Relaxed structures from a DFT study of these cases:
- octylphosphonic acid adsorbed on amorphous Si3N4 with 4.3 NH2 and 4.3 NH per nm²
- the reaction OctPO3H2 → C8H18O3P* + H* (by O-H scission, opening one of the surface's Si-N bonds; OctPO3H2 = octylphosphonic acid) on amorphous Si3N4 with 4.3 NH2 and 4.3 NH per nm²
- the reaction NH2* + OctPO3H2 → C8H18O3P* + NH3 (OctPO3H2 = octylphosphonic acid) on amorphous Si3N4 with 4.3 NH2 and 4.3 NH per nm²

They can include metastable forms and reference structures, such as a clean host or a free molecule. Learned potentials proposed many of the starting structures, and made any amorphous part.

A slab (C8H72N91O3PSi62), relaxed in r2SCAN+rVV10 with the first 78 atoms held:
237
Lattice="14.8504 0 0 -0.2059 15.6823 0 0 0 32.5" pbc="T T F"
H 13.02 4.703 6
H 5.492 12.544 6
H 11.577 2.737 6.169
H 2.224 5.796 6.18
H 4.048 10.578 6.169
H 9.546 13.637 6.18
H 4.895 0.087 6.398
H 6.408 2.757 6.418
H 12.217 7.928 6.398
H 13.73 10.598 6.418
H 0.223 4.558 6.589
H 7.545 12.399 6.589
H 4.157 3.87 6.727
H 11.479 11.711 6.727
H 0.017 7.137 6.786
H 7.34 14.978 6.786
Si 12.192 3.86 6.898
Si 4.664 11.701 6.898
H 9.923 7.277 7.009
H 2.395 15.118 7.009
H 13.265 0.943 7.178
H 5.736 8.784 7.178
N 12.342 7.451 7.282
N 4.814 15.292 7.282
H 1.965 1.413 7.474
N 8.97 2.868 7.483
N 0.587 4.529 7.536
Si 2.178 5.07 7.478
H 9.287 9.254 7.474
N 1.441 10.709 7.483
N 7.909 12.37 7.536
Si 9.501 12.911 7.478
N 3.631 4.099 7.553
H 8.647 6.42 7.608
H 5.314 6.986 7.606
N 10.953 11.94 7.553
H 1.118 14.262 7.608
H 12.636 14.827 7.606
Si 7.124 2.7 7.714
N 10.98 4.927 7.706
Si 14.446 10.541 7.714
N 3.452 12.768 7.706
N 5.484 6.014 7.828
N 12.807 13.855 7.828
Si 10.975 6.671 7.867
Si 13.918 7.426 7.882
Si 3.447 14.512 7.867
Si 6.389 15.267 7.882
N 8.33 5.551 8.019
N 0.802 13.392 8.019
N 13.073 3.293 8.276
N 5.545 11.134 8.276
N 2.119 1.667 8.433
Si 9.514 4.366 8.401
N 9.441 9.508 8.433
Si 1.986 12.207 8.401
N 6.909 1.189 8.522
Si 13.011 1.568 8.501
N 14.232 9.03 8.522
Si 5.483 9.41 8.501
Si 4.238 5.205 8.708
Si 11.56 13.046 8.708
Si 14.318 4.451 8.774
Si 6.811 5.541 8.783
N 2.79 6.118 8.84
Si 6.79 12.292 8.774
Si 14.133 13.382 8.783
N 10.112 13.959 8.84
Si 9.845 1.893 8.914
N 6.641 3.792 8.904
Si 2.317 9.734 8.914
N 13.964 11.633 8.904
N 11.346 1.037 8.985
N 3.818 8.878 8.985
N 14.023 6.166 9.137
N 6.495 14.007 9.137
N 10.729 7.092 9.543
N 3.201 14.934 9.543
Si 3.138 1.027 9.628
N 14.387 1.16 9.56
Si 0.961 2.191 9.617
Si 10.461 8.869 9.634
N 6.859 9.004 9.558
Si 8.281 10.031 9.615
N 9.864 3.39 9.788
Si 2.903 7.545 9.838
N 2.338 11.231 9.786
Si 10.223 15.389 9.836
N 9.026 0.708 9.887
N 1.5 8.548 9.889
N 4.622 1.683 9.999
Si 5.542 3.095 10.039
N 0.446 3.789 9.997
N 11.939 9.536 10.043
Si 12.873 10.937 10.043
N 7.767 11.628 9.994
Si 7.381 1.083 10.216
Si 14.706 8.923 10.213
N 4.676 4.533 10.343
N 6.421 6.381 10.317
N 12.002 12.371 10.349
N 13.754 14.208 10.333
N 2.146 1.863 10.809
Si 13.791 6.351 10.824
N 9.465 9.704 10.806
Si 6.271 14.183 10.823
Si 14.513 0.027 10.901
Si 6.986 7.869 10.897
N 6.787 2.48 11.094
Si 11.015 6.253 11.103
N 14.157 10.348 11.07
Si 3.497 14.102 11.096
N 6.357 0.11 11.252
N 12.504 5.325 11.267
N 13.673 7.964 11.253
N 4.978 13.163 11.259
Si 2.674 11.255 11.444
Si 10.183 3.412 11.452
Si 5.72 5.365 11.512
N 3.514 7.37 11.459
Si 13.023 13.209 11.527
N 10.837 15.214 11.453
Si 4.928 1.014 11.616
Si 0.701 4.342 11.62
N 0.385 5.978 11.595
N 8.426 7.304 11.619
Si 8.028 12.176 11.617
N 7.712 13.81 11.593
N 0.899 15.149 11.622
Si 12.231 8.839 11.651
N 2.422 12.933 11.746
N 11.71 2.662 11.838
N 9.947 5.089 11.761
N 4.195 10.502 11.822
N 3.548 15.511 12.142
N 2.305 4.33 12.236
N 11.067 7.655 12.157
N 9.635 12.167 12.222
N 13.689 0.742 12.266
Si 11.937 0.947 12.277
Si 2.69 2.664 12.261
N 6.162 8.584 12.262
Si 4.413 8.785 12.275
Si 10.023 10.501 12.256
Si 12.737 3.986 12.401
N 7.159 4.746 12.379
Si 8.513 5.778 12.431
Si 5.218 11.823 12.387
N 14.478 12.595 12.446
Si 1.003 13.627 12.423
N 9.082 2.64 12.51
Si 7.445 3.062 12.543
Si 3.101 5.923 12.544
H 0.503 6.466 12.476
N 1.582 10.493 12.52
Si -0.044 10.903 12.506
Si 10.407 13.77 12.532
H 7.852 14.286 12.48
N 4.338 2.336 12.584
N 14.4 3.461 12.579
N 11.681 10.172 12.634
N 6.876 11.301 12.582
Si 2.147 0.119 12.845
N 4.752 5.66 12.896
Si 9.457 7.953 12.853
N 12.053 13.509 12.905
Si 14.694 1.881 13.227
H 9.494 2.059 13.231
Si 7.173 9.718 13.225
H 1.995 9.897 13.232
N 1.621 1.702 13.318
N 8.949 9.544 13.313
H 4.794 2.587 13.455
H 5.085 5.193 13.727
H 11.809 10.122 13.652
H 12.308 12.996 13.738
N 9.417 14.326 13.812
N 11.338 0.912 13.911
N 2.164 6.458 13.869
N 8.981 6.635 13.884
N 3.787 8.779 13.899
O 14.252 10.275 13.946
N 4.785 12.428 13.938
N 1.472 14.475 13.881
N 6.751 2.489 14.031
N 12.321 4.588 13.955
H 11.436 5.057 14.073
H 2.079 7.422 14.148
H 3.866 12.831 14.053
H 6.885 1.507 14.245
H 9.524 15.252 14.197
H 1.544 5.824 14.345
H 11.612 0.077 14.418
H 11.729 1.698 14.423
H 3.961 7.92 14.41
H 4.232 9.525 14.428
H 14.159 12.727 14.36
H 9.005 13.656 14.443
H 2.025 14.101 14.638
H 9.521 6.269 14.654
H 5.033 11.847 14.726
N 14.049 1.814 14.832
H 7.019 3.032 14.842
H 12.567 4.03 14.76
N 6.518 9.619 14.822
H 6.364 8.665 15.125
H 13.903 0.87 15.17
O 13.785 12.41 15.215
P 13.637 10.825 15.295
H 14.641 2.289 15.503
H 7.098 10.074 15.517
O 12.252 10.377 15.507
H 1.853 10.782 15.792
H 6.671 12.241 15.954
H 4.121 11.431 16.381
H 0.015 9.235 16.528
C -0.1 10.32 16.608
H 1.077 12.114 16.638
C 1.251 11.034 16.673
H 7.363 14.452 16.821
H 8.731 13.333 16.896
C 6.78 12.377 17.034
H 4.988 13.537 17.293
C 7.734 13.537 17.291
C 4.402 11.473 17.438
H 7.213 11.45 17.43
H 14.189 10.501 17.531
H 4.864 10.504 17.665
C 5.411 12.596 17.667
H 2.366 9.663 17.927
C 2 10.697 17.966
H 2.789 12.68 18.192
C 3.15 11.648 18.291
H 7.837 13.732 18.361
H 5.543 12.734 18.748
H 1.279 10.733 18.789
H 3.43 11.528 19.343

A slab (C8H72N91O3PSi62), relaxed in r2SCAN+rVV10 with the first 78 atoms held:
237
Lattice="14.8504 0 0 -0.2059 15.6823 0 0 0 32.5" pbc="T T F"
H 13.02 4.703 6
H 5.492 12.544 6
H 11.577 2.737 6.169
H 2.224 5.796 6.18
H 4.048 10.578 6.169
H 9.546 13.637 6.18
H 4.895 0.087 6.398
H 6.408 2.757 6.418
H 12.217 7.928 6.398
H 13.73 10.598 6.418
H 0.223 4.558 6.589
H 7.545 12.399 6.589
H 4.157 3.87 6.727
H 11.479 11.711 6.727
H 0.017 7.137 6.786
H 7.34 14.978 6.786
Si 12.192 3.86 6.898
Si 4.664 11.701 6.898
H 9.923 7.277 7.009
H 2.395 15.118 7.009
H 13.265 0.943 7.178
H 5.736 8.784 7.178
N 12.342 7.451 7.282
N 4.814 15.292 7.282
H 1.965 1.413 7.474
N 8.97 2.868 7.483
N 0.587 4.529 7.536
Si 2.178 5.07 7.478
H 9.287 9.254 7.474
N 1.441 10.709 7.483
N 7.909 12.37 7.536
Si 9.501 12.911 7.478
N 3.631 4.099 7.553
H 8.647 6.42 7.608
H 5.314 6.986 7.606
N 10.953 11.94 7.553
H 1.118 14.262 7.608
H 12.636 14.827 7.606
Si 7.124 2.7 7.714
N 10.98 4.927 7.706
Si 14.446 10.541 7.714
N 3.452 12.768 7.706
N 5.484 6.014 7.828
N 12.807 13.855 7.828
Si 10.975 6.671 7.867
Si 13.918 7.426 7.882
Si 3.447 14.512 7.867
Si 6.389 15.267 7.882
N 8.33 5.551 8.019
N 0.802 13.392 8.019
N 13.073 3.293 8.276
N 5.545 11.134 8.276
N 2.119 1.667 8.433
Si 9.514 4.366 8.401
N 9.441 9.508 8.433
Si 1.986 12.207 8.401
N 6.909 1.189 8.522
Si 13.011 1.568 8.501
N 14.232 9.03 8.522
Si 5.483 9.41 8.501
Si 4.238 5.205 8.708
Si 11.56 13.046 8.708
Si 14.318 4.451 8.774
Si 6.811 5.541 8.783
N 2.79 6.118 8.84
Si 6.79 12.292 8.774
Si 14.133 13.382 8.783
N 10.112 13.959 8.84
Si 9.845 1.893 8.914
N 6.641 3.792 8.904
Si 2.317 9.734 8.914
N 13.964 11.633 8.904
N 11.346 1.037 8.985
N 3.818 8.878 8.985
N 14.023 6.166 9.137
N 6.495 14.007 9.137
N 10.729 7.092 9.543
N 3.201 14.934 9.543
Si 3.138 1.028 9.628
N 14.387 1.168 9.559
Si 0.962 2.192 9.617
Si 10.462 8.868 9.633
N 6.859 9.008 9.561
Si 8.284 10.033 9.616
N 9.861 3.391 9.789
Si 2.904 7.545 9.836
N 2.343 11.226 9.782
Si 10.223 15.388 9.837
N 9.026 0.709 9.888
N 1.5 8.546 9.886
N 4.622 1.683 10.004
Si 5.542 3.096 10.04
N 0.448 3.79 9.996
N 11.942 9.53 10.03
Si 12.867 10.937 10.04
N 7.771 11.63 9.993
Si 7.382 1.088 10.217
Si 14.706 8.916 10.213
N 4.677 4.534 10.343
N 6.424 6.383 10.318
N 12 12.373 10.341
N 13.738 14.226 10.319
N 2.146 1.861 10.81
Si 13.795 6.344 10.824
N 9.468 9.705 10.809
Si 6.281 14.188 10.824
Si 14.503 0.035 10.896
Si 6.988 7.872 10.899
N 6.789 2.486 11.097
Si 11.02 6.26 11.104
N 14.132 10.326 11.078
Si 3.5 14.102 11.093
N 6.358 0.114 11.256
N 12.505 5.325 11.271
N 13.678 7.954 11.253
N 4.989 13.178 11.287
Si 2.675 11.259 11.442
Si 10.182 3.416 11.452
Si 5.721 5.368 11.511
N 3.522 7.369 11.453
Si 13.025 13.215 11.517
N 10.837 15.22 11.456
Si 4.926 1.013 11.619
Si 0.703 4.339 11.62
N 0.391 5.973 11.592
N 8.429 7.309 11.619
Si 12.251 8.85 11.644
Si 8.033 12.182 11.614
N 7.723 13.817 11.588
N 0.885 15.158 11.625
N 2.415 12.938 11.703
N 11.707 2.665 11.838
N 9.95 5.094 11.763
N 4.2 10.508 11.828
N 2.306 4.322 12.243
N 11.074 7.669 12.153
N 9.637 12.172 12.23
N 3.548 15.502 12.154
N 13.685 0.749 12.265
Si 11.935 0.949 12.276
Si 2.686 2.654 12.267
N 6.165 8.586 12.268
Si 4.414 8.79 12.268
Si 10.02 10.508 12.258
Si 12.738 3.984 12.402
N 7.161 4.754 12.384
Si 8.516 5.784 12.431
Si 5.212 11.824 12.398
N 14.484 12.593 12.369
Si 0.997 13.616 12.383
N 9.081 2.645 12.513
Si 7.445 3.07 12.545
Si 3.101 5.92 12.537
H 0.521 6.464 12.47
N 1.575 10.486 12.499
Si -0.044 10.918 12.491
Si 10.429 13.77 12.537
H 7.891 14.294 12.471
N 4.336 2.33 12.59
N 14.401 3.46 12.58
N 11.68 10.19 12.607
N 6.878 11.305 12.573
Si 9.463 7.959 12.847
Si 2.138 0.1 12.85
N 4.751 5.658 12.894
N 12.071 13.507 12.906
Si 14.69 1.878 13.227
H 9.495 2.07 13.238
Si 7.172 9.727 13.224
N 1.617 1.686 13.323
N 8.949 9.547 13.318
H 1.991 9.959 13.26
H 4.795 2.586 13.458
H 11.955 10.399 13.561
H 5.082 5.192 13.726
H 12.33 12.947 13.719
N 2.142 6.472 13.836
N 9.416 14.34 13.802
N 11.349 0.916 13.917
N 8.989 6.642 13.885
N 3.785 8.779 13.887
N 4.643 12.374 13.936
N 1.497 14.419 13.876
N 6.749 2.504 14.036
N 12.321 4.58 13.96
O 14.244 10.326 13.954
H 4.586 13.377 14.047
H 11.416 5.013 14.078
H 2.115 7.43 14.143
H 9.567 15.263 14.182
H 6.906 1.531 14.269
H 11.639 0.085 14.421
H 11.733 1.709 14.422
H 1.578 5.834 14.371
H 3.992 7.927 14.396
H 4.185 9.546 14.42
H 9.109 13.667 14.487
H 2.202 13.97 14.451
H 9.538 6.269 14.644
H 5.071 11.952 14.749
N 14.051 1.815 14.836
H 6.985 3.069 14.841
H 12.572 4.01 14.756
N 6.515 9.669 14.827
H 0.194 13.025 14.968
H 13.88 0.874 15.167
H 6.358 8.726 15.163
O 12.546 11.719 15.221
P 13.909 11.148 15.268
H 14.661 2.267 15.506
H 5.216 6.805 15.515
H 7.11 10.138 15.5
O 0.227 12.2 15.489
H 1.109 9.018 15.83
H 7.1 5.294 15.913
H 4.582 5.307 16.147
H 3.091 7.98 16.273
C 5.184 6.183 16.417
H 13.509 9.15 16.416
C 14.193 9.986 16.597
C 6.602 5.755 16.769
C 0.781 9.492 16.76
H 2.474 6.474 16.916
H 1.442 10.35 16.919
H 7.209 6.616 17.061
C 3.06 7.365 17.176
C 4.48 6.944 17.537
H 13.849 10.483 17.509
H 6.607 5.046 17.601
H 0.328 7.616 17.719
H 5.069 7.835 17.792
C 0.909 8.521 17.934
C 2.346 8.135 18.28
H 4.462 6.324 18.441
H 2.916 9.042 18.514
H 0.444 8.979 18.814
H 2.342 7.532 19.194

A slab (H56N92Si62), relaxed in r2SCAN+rVV10 with the first 78 atoms held:
210
Lattice="14.8504 0 0 -0.2059 15.6823 0 0 0 32.5" pbc="T T F"
H 13.02 4.703 6
H 5.492 12.544 6
H 11.577 2.737 6.169
H 2.224 5.796 6.18
H 4.048 10.578 6.169
H 9.546 13.637 6.18
H 4.895 0.087 6.398
H 6.408 2.757 6.418
H 12.217 7.928 6.398
H 13.73 10.598 6.418
H 0.223 4.558 6.589
H 7.545 12.399 6.589
H 4.157 3.87 6.727
H 11.479 11.711 6.727
H 0.017 7.137 6.786
H 7.34 14.978 6.786
Si 12.192 3.86 6.898
Si 4.664 11.701 6.898
H 9.923 7.277 7.009
H 2.395 15.118 7.009
H 13.265 0.943 7.178
H 5.736 8.784 7.178
N 12.342 7.451 7.282
N 4.814 15.292 7.282
H 1.965 1.413 7.474
N 8.97 2.868 7.483
N 0.587 4.529 7.536
Si 2.178 5.07 7.478
H 9.287 9.254 7.474
N 1.441 10.709 7.483
N 7.909 12.37 7.536
Si 9.501 12.911 7.478
N 3.631 4.099 7.553
H 8.647 6.42 7.608
H 5.314 6.986 7.606
N 10.953 11.94 7.553
H 1.118 14.262 7.608
H 12.636 14.827 7.606
Si 7.124 2.7 7.714
N 10.98 4.927 7.706
Si 14.446 10.541 7.714
N 3.452 12.768 7.706
N 5.484 6.014 7.828
N 12.807 13.855 7.828
Si 10.975 6.671 7.867
Si 13.918 7.426 7.882
Si 3.447 14.512 7.867
Si 6.389 15.267 7.882
N 8.33 5.551 8.019
N 0.802 13.392 8.019
N 13.073 3.293 8.276
N 5.545 11.134 8.276
N 2.119 1.667 8.433
Si 9.514 4.366 8.401
N 9.441 9.508 8.433
Si 1.986 12.207 8.401
N 6.909 1.189 8.522
Si 13.011 1.568 8.501
N 14.232 9.03 8.522
Si 5.483 9.41 8.501
Si 4.238 5.205 8.708
Si 11.56 13.046 8.708
Si 14.318 4.451 8.774
Si 6.811 5.541 8.783
N 2.79 6.118 8.84
Si 6.79 12.292 8.774
Si 14.133 13.382 8.783
N 10.112 13.959 8.84
Si 9.845 1.893 8.914
N 6.641 3.792 8.904
Si 2.317 9.734 8.914
N 13.964 11.633 8.904
N 11.346 1.037 8.985
N 3.818 8.878 8.985
N 14.023 6.166 9.137
N 6.495 14.007 9.137
N 10.729 7.092 9.543
N 3.201 14.934 9.543
Si 3.139 1.027 9.628
N 14.387 1.167 9.561
Si 0.962 2.192 9.616
Si 10.462 8.868 9.627
N 6.859 9.011 9.56
Si 8.285 10.035 9.616
N 9.864 3.388 9.785
Si 2.902 7.545 9.837
N 2.334 11.232 9.788
Si 10.224 15.387 9.838
N 9.027 0.708 9.889
N 1.5 8.549 9.889
N 4.622 1.684 9.998
Si 5.542 3.096 10.039
N 0.448 3.79 9.996
N 11.947 9.524 10
Si 12.866 10.936 10.04
N 7.772 11.632 9.996
Si 7.382 1.085 10.217
Si 14.706 8.927 10.216
N 4.678 4.535 10.344
N 6.42 6.387 10.315
N 12 12.374 10.344
N 13.743 14.225 10.317
N 2.148 1.866 10.808
Si 13.801 6.345 10.823
N 9.473 9.708 10.807
Si 6.269 14.185 10.823
Si 14.512 0.032 10.898
Si 6.985 7.875 10.896
N 6.787 2.483 11.095
Si 11.018 6.259 11.097
N 14.116 10.327 11.093
Si 3.493 14.101 11.101
N 6.357 0.112 11.253
N 12.509 5.332 11.282
N 13.682 7.955 11.256
N 4.979 13.166 11.269
Si 10.182 3.418 11.449
Si 2.658 11.258 11.45
Si 5.722 5.37 11.51
N 3.517 7.371 11.458
Si 13.043 13.209 11.512
N 10.839 15.211 11.458
Si 4.927 1.015 11.615
Si 0.702 4.339 11.62
N 0.394 5.974 11.591
N 8.424 7.315 11.62
Si 12.249 8.853 11.617
Si 8.029 12.183 11.619
N 7.715 13.817 11.592
N 0.897 15.151 11.619
N 9.942 5.097 11.733
N 11.712 2.662 11.827
N 4.183 10.506 11.836
N 2.424 12.936 11.76
N 11.08 7.665 12.149
N 3.547 15.514 12.141
N 2.307 4.33 12.24
N 9.632 12.17 12.24
N 13.686 0.745 12.267
Si 11.936 0.949 12.276
Si 2.691 2.664 12.261
N 6.161 8.589 12.265
Si 4.412 8.79 12.274
Si 10.014 10.503 12.263
Si 12.727 3.979 12.398
N 7.162 4.755 12.374
Si 8.52 5.783 12.419
Si 5.213 11.826 12.399
N 14.485 12.594 12.381
Si 0.99 13.626 12.428
N 9.081 2.646 12.506
Si 7.447 3.071 12.539
Si 3.104 5.924 12.536
H 0.547 6.46 12.469
N 1.558 10.485 12.51
Si -0.077 10.911 12.54
Si 10.426 13.766 12.541
H 7.851 14.304 12.471
N 4.34 2.337 12.585
N 14.396 3.463 12.579
N 11.664 10.177 12.584
N 6.875 11.305 12.579
Si 2.143 0.119 12.841
Si 9.465 7.952 12.846
N 4.753 5.663 12.899
N 12.077 13.504 12.898
Si 14.693 1.881 13.225
Si 7.169 9.722 13.223
H 1.974 9.915 13.238
N 1.62 1.704 13.317
H 9.504 2.103 13.25
N 8.945 9.541 13.318
H 4.801 2.601 13.449
H 12.121 10.424 13.455
H 5.083 5.167 13.715
H 12.411 13.033 13.725
N 2.122 6.489 13.822
N 9.465 14.317 13.842
N 11.322 0.94 13.904
N 12.176 4.509 13.948
N 9.012 6.625 13.877
N 3.816 8.761 13.912
N 1.471 14.483 13.881
N 6.748 2.508 14.031
H 11.917 5.481 14.032
N 14.083 10.341 14.033
N 4.793 12.422 13.958
H 3.883 12.844 14.072
H 6.839 1.518 14.227
H 2.222 7.421 14.194
H 9.489 15.267 14.179
H 14.263 9.373 14.269
H 11.579 0.121 14.443
H 11.671 1.752 14.406
H 1.699 5.824 14.449
H 4.097 7.924 14.414
H 4.222 9.542 14.42
H 8.926 13.673 14.396
H 9.618 6.202 14.567
H 2.035 14.107 14.628
N 14.052 1.818 14.832
H 7.066 3.023 14.843
H 12.697 4.194 14.753
N 6.525 9.659 14.832
H 14.319 10.913 14.834
H 5.04 11.848 14.752
H 13.86 0.877 15.152
H 6.403 8.711 15.17
H 14.671 2.25 15.508
H 7.124 10.138 15.494

A slab (C8H72N91O3PSi62), relaxed in r2SCAN+rVV10 with the first 78 atoms held:
237
Lattice="14.8504 0 0 -0.2059 15.6823 0 0 0 32.5" pbc="T T F"
H 13.02 4.703 6
H 5.492 12.544 6
H 11.577 2.737 6.169
H 2.224 5.796 6.18
H 4.048 10.578 6.169
H 9.546 13.637 6.18
H 4.895 0.087 6.398
H 6.408 2.757 6.418
H 12.217 7.928 6.398
H 13.73 10.598 6.418
H 0.223 4.558 6.589
H 7.545 12.399 6.589
H 4.157 3.87 6.727
H 11.479 11.711 6.727
H 0.017 7.137 6.786
H 7.34 14.978 6.786
Si 12.192 3.86 6.898
Si 4.664 11.701 6.898
H 9.923 7.277 7.009
H 2.395 15.118 7.009
H 13.265 0.943 7.178
H 5.736 8.784 7.178
N 12.342 7.451 7.282
N 4.814 15.292 7.282
H 1.965 1.413 7.474
N 8.97 2.868 7.483
N 0.587 4.529 7.536
Si 2.178 5.07 7.478
H 9.287 9.254 7.474
N 1.441 10.709 7.483
N 7.909 12.37 7.536
Si 9.501 12.911 7.478
N 3.631 4.099 7.553
H 8.647 6.42 7.608
H 5.314 6.986 7.606
N 10.953 11.94 7.553
H 1.118 14.262 7.608
H 12.636 14.827 7.606
Si 7.124 2.7 7.714
N 10.98 4.927 7.706
Si 14.446 10.541 7.714
N 3.452 12.768 7.706
N 5.484 6.014 7.828
N 12.807 13.855 7.828
Si 10.975 6.671 7.867
Si 13.918 7.426 7.882
Si 3.447 14.512 7.867
Si 6.389 15.267 7.882
N 8.33 5.551 8.019
N 0.802 13.392 8.019
N 13.073 3.293 8.276
N 5.545 11.134 8.276
N 2.119 1.667 8.433
Si 9.514 4.366 8.401
N 9.441 9.508 8.433
Si 1.986 12.207 8.401
N 6.909 1.189 8.522
Si 13.011 1.568 8.501
N 14.232 9.03 8.522
Si 5.483 9.41 8.501
Si 4.238 5.205 8.708
Si 11.56 13.046 8.708
Si 14.318 4.451 8.774
Si 6.811 5.541 8.783
N 2.79 6.118 8.84
Si 6.79 12.292 8.774
Si 14.133 13.382 8.783
N 10.112 13.959 8.84
Si 9.845 1.893 8.914
N 6.641 3.792 8.904
Si 2.317 9.734 8.914
N 13.964 11.633 8.904
N 11.346 1.037 8.985
N 3.818 8.878 8.985
N 14.023 6.166 9.137
N 6.495 14.007 9.137
N 10.729 7.092 9.543
N 3.201 14.934 9.543
Si 3.136 1.026 9.63
N 14.383 1.172 9.566
Si 0.961 2.192 9.617
Si 10.461 8.861 9.628
N 6.857 9.016 9.561
Si 8.281 10.037 9.608
N 9.866 3.389 9.785
Si 2.9 7.544 9.836
N 2.33 11.231 9.789
Si 10.205 15.383 9.842
N 9.02 0.711 9.886
N 1.5 8.547 9.884
N 4.62 1.687 9.999
Si 5.539 3.1 10.041
N 0.451 3.791 9.994
N 11.933 9.534 10.024
Si 12.871 10.932 10.036
N 7.775 11.641 9.993
Si 7.376 1.094 10.22
Si 14.707 8.926 10.217
N 4.68 4.542 10.344
N 6.429 6.39 10.316
N 12.008 12.375 10.334
N 13.745 14.234 10.301
N 2.145 1.863 10.81
Si 13.802 6.344 10.822
N 9.454 9.687 10.803
Si 6.272 14.189 10.826
Si 14.497 0.036 10.904
Si 6.984 7.879 10.897
N 6.779 2.489 11.102
Si 11.021 6.269 11.106
N 14.112 10.321 11.091
Si 3.491 14.099 11.102
N 13.684 7.951 11.246
N 6.352 0.115 11.252
N 12.508 5.34 11.289
N 4.982 13.168 11.265
Si 10.177 3.43 11.453
Si 5.724 5.375 11.513
N 3.513 7.368 11.457
Si 2.643 11.25 11.454
Si 13.086 13.193 11.485
N 10.764 15.191 11.491
Si 4.919 1.017 11.618
Si 0.7 4.338 11.619
N 0.394 5.973 11.591
N 8.418 7.337 11.643
Si 12.273 8.866 11.635
Si 8.019 12.184 11.614
N 0.883 15.15 11.623
N 9.931 5.112 11.721
N 7.709 13.829 11.657
N 11.707 2.668 11.835
N 4.174 10.504 11.838
N 2.429 12.931 11.768
N 3.538 15.514 12.139
N 2.303 4.327 12.242
N 11.086 7.681 12.158
Si 10.027 10.501 12.214
N 9.646 12.164 12.155
N 13.652 0.74 12.269
Si 11.897 0.951 12.303
Si 2.68 2.66 12.268
N 6.15 8.587 12.262
Si 4.397 8.787 12.274
N 14.506 12.572 12.348
Si 12.721 3.982 12.399
N 7.164 4.768 12.38
Si 8.522 5.797 12.429
Si 5.2 11.827 12.396
Si 0.991 13.62 12.431
N 9.078 2.659 12.507
Si 7.448 3.083 12.544
Si 3.099 5.92 12.539
H 0.543 6.466 12.466
N 1.552 10.449 12.505
Si 10.5 13.699 12.495
N 4.327 2.33 12.594
N 14.391 3.462 12.571
N 11.674 10.201 12.587
Si -0.083 10.888 12.559
N 6.865 11.303 12.562
H 7.673 14.231 12.588
Si 2.131 0.118 12.844
N 4.751 5.663 12.898
Si 9.474 7.966 12.86
N 12.137 13.513 12.852
Si 14.67 1.879 13.219
H 9.519 2.088 13.226
Si 7.144 9.725 13.209
H 1.994 9.917 13.248
N 1.599 1.702 13.318
N 8.95 9.58 13.329
H 4.804 2.614 13.443
H 11.91 10.304 13.565
H 5.084 5.18 13.72
H 12.399 12.989 13.677
N 2.126 6.477 13.831
N 11.179 0.944 13.866
N 12.162 4.54 13.936
N 9.028 6.637 13.889
N 3.801 8.756 13.91
N 1.465 14.483 13.879
N 6.739 2.533 14.035
N 14.144 10.294 14.047
N 4.79 12.428 13.954
O 9.806 13.965 14.05
H 12.106 5.542 14.052
H 3.873 12.832 14.086
H 2.195 7.414 14.197
H 10.958 0.066 14.31
H 6.853 1.549 14.253
H 1.649 5.818 14.423
H 4.069 7.916 14.412
H 4.221 9.531 14.417
H 11.636 1.569 14.52
H 9.661 6.204 14.548
H 14.711 9.668 14.599
H 13.586 10.888 14.644
H 2.001 14.108 14.647
H 8.915 11.058 14.682
N 13.988 1.801 14.806
H 7.043 3.069 14.838
H 12.571 4.104 14.751
N 6.499 9.679 14.813
H 5.073 11.88 14.754
H 13.788 0.853 15.102
O 11.24 12.06 15.051
H 6.429 8.748 15.206
O 8.714 11.9 15.158
P 9.989 12.844 15.179
H 1.399 11.912 15.358
H 14.566 2.236 15.515
H 6.985 10.272 15.475
H 14.159 13.256 15.53
H 12.254 14.593 15.516
H 3.266 10.611 16.406
C 1.558 11.958 16.442
H 10.523 0.087 16.464
H 2.183 12.84 16.631
C 14.295 13.358 16.615
C 12.184 14.719 16.604
H 1.72 9.806 16.662
C 9.798 13.701 16.743
H 0.055 14.262 16.742
H 8.749 13.995 16.836
H 12.707 15.655 16.835
C 2.295 10.706 16.897
H 14.452 11.246 16.985
C 10.718 14.902 16.998
C 0.211 12.148 17.132
H 12.352 12.641 17.153
C 12.929 13.562 17.263
H 9.967 12.913 17.483
H 2.464 10.716 17.976
H 10.653 15.148 18.062
H 0.365 12.235 18.215
H 13.042 13.75 18.338
